Relaxed surfaces of Sr2Pd6Si (Fm-3m)

Miller indices refer to the conventional cell with roughly a = 8.7 Å. A slab's termination, or an adsorbate's site, needn't be the most stable one. Unless it was free, the lattice is the bulk crystal's, which may come from another functional.

A (111) slab (18 Pd, 3 Si and 6 Sr atoms), relaxed in r2SCAN:
27
Lattice="6.1791 0 0 -3.0896 5.3513 0 0 0 28.2152" pbc="T T F"
Sr 3.09 1.784 7.47
Pd 0 1.961 7.879
Pd -1.391 4.371 7.879
Pd 1.391 4.371 7.879
Si 0 0 9.087
Pd 1.697 0.98 10.383
Pd 4.482 0.98 10.383
Pd 3.09 3.392 10.383
Sr 0 3.568 10.411
Sr 0 0 12.806
Pd 3.09 0.155 12.768
Pd 1.679 2.598 12.768
Pd 4.5 2.598 12.768
Si 0 3.568 14.108
Pd 0 1.628 15.447
Sr 3.09 1.784 15.41
Pd -1.679 4.537 15.447
Pd 1.679 4.537 15.447
Pd 1.393 0.804 17.832
Pd 4.786 0.804 17.832
Sr 0 3.568 17.804
Pd 3.09 3.743 17.832
Si 3.09 1.784 19.128
Pd -1.391 2.764 20.337
Pd 1.391 2.764 20.337
Pd 0 5.174 20.337
Sr 0 0 20.745

A (331) slab (36 Pd, 6 Si and 12 Sr atoms), relaxed in r2SCAN:
54
Lattice="6.1791 0 0 3.0896 13.4671 0 0 0 28.672" pbc="T T F"
Pd 4.64 12.92 7.971
Pd 7.718 12.92 7.971
Sr 3.09 2.019 8.563
Pd 6.179 1.763 9.146
Si 3.09 12.844 9.637
Pd 3.09 10.529 9.752
Sr 6.179 11.063 9.777
Pd 1.399 4.117 9.891
Pd 4.78 4.117 9.891
Sr 6.179 6.795 10.426
Pd 1.726 0.254 10.945
Pd 4.453 0.254 10.945
Pd 3.09 6.987 10.926
Si 3.09 4.729 11.365
Pd 4.608 9.187 11.624
Pd 7.751 9.187 11.624
Pd 3.09 2.455 11.914
Sr 6.179 2.685 12.073
Sr 3.09 11.788 12.667
Pd 6.179 12.125 12.854
Pd 1.43 5.291 12.953
Pd 4.749 5.291 12.953
Si 6.179 9.843 13.293
Pd 6.179 7.535 13.631
Pd 1.601 0.83 13.742
Pd 4.578 0.83 13.742
Sr 3.09 7.841 13.874
Sr 3.09 3.5 14.798
Pd 4.578 10.511 14.93
Pd 7.78 10.511 14.93
Pd 6.179 3.806 15.041
Si 6.179 1.497 15.379
Pd 1.43 6.049 15.719
Pd 4.749 6.049 15.719
Pd 3.09 12.683 15.818
Sr 6.179 13.02 16.005
Sr 6.179 8.656 16.599
Pd 3.09 8.886 16.758
Pd 1.571 2.154 17.048
Pd 4.608 2.154 17.048
Si 3.09 6.612 17.307
Pd 3.09 4.353 17.746
Pd 4.453 11.087 17.727
Pd 7.906 11.087 17.727
Sr 6.179 4.545 18.246
Pd 4.78 7.223 18.781
Pd 7.578 7.223 18.781
Sr 6.179 0.278 18.895
Pd 3.09 0.812 18.92
Si 6.179 11.964 19.035
Pd 6.179 9.578 19.526
Sr 3.09 9.322 20.109
Pd 4.629 11.888 20.701
Pd 7.729 11.888 20.701

A (311) slab (24 Pd, 4 Si and 8 Sr atoms), relaxed in r2SCAN:
36
Lattice="6.1791 0 0 -3.0896 10.247 0 0 0 24.7273" pbc="T T F"
Sr 0 3.719 7.648
Pd -1.351 8.933 7.972
Pd 1.351 8.933 7.972
Pd 3.09 3.556 8.091
Si 0 0.077 8.48
Sr 3.09 6.542 8.758
Pd 0 6.619 8.98
Pd 1.687 1.501 9.086
Pd 4.492 1.501 9.086
Pd 1.642 4.157 10.298
Pd 4.537 4.157 10.298
Sr 0 9.348 10.548
Pd 3.09 9.193 10.556
Si 0 5.596 11.085
Pd 3.09 2.022 11.539
Sr 0 1.87 11.658
Pd -1.716 7.061 11.704
Pd 1.716 7.061 11.704
Pd -1.716 9.707 13.024
Pd 1.716 9.707 13.024
Sr 3.09 4.651 13.069
Pd 0 4.499 13.188
Si 3.09 0.925 13.642
Sr 0 7.42 14.179
Pd 3.09 7.575 14.171
Pd 1.447 2.364 14.429
Pd 4.732 2.364 14.429
Pd -1.403 5.02 15.641
Pd 1.403 5.02 15.641
Pd 0 10.148 15.747
Sr 3.09 10.225 15.969
Si 3.09 6.444 16.247
Pd 0 2.965 16.636
Pd -1.351 7.834 16.755
Pd 1.351 7.834 16.755
Sr 3.09 2.802 17.079
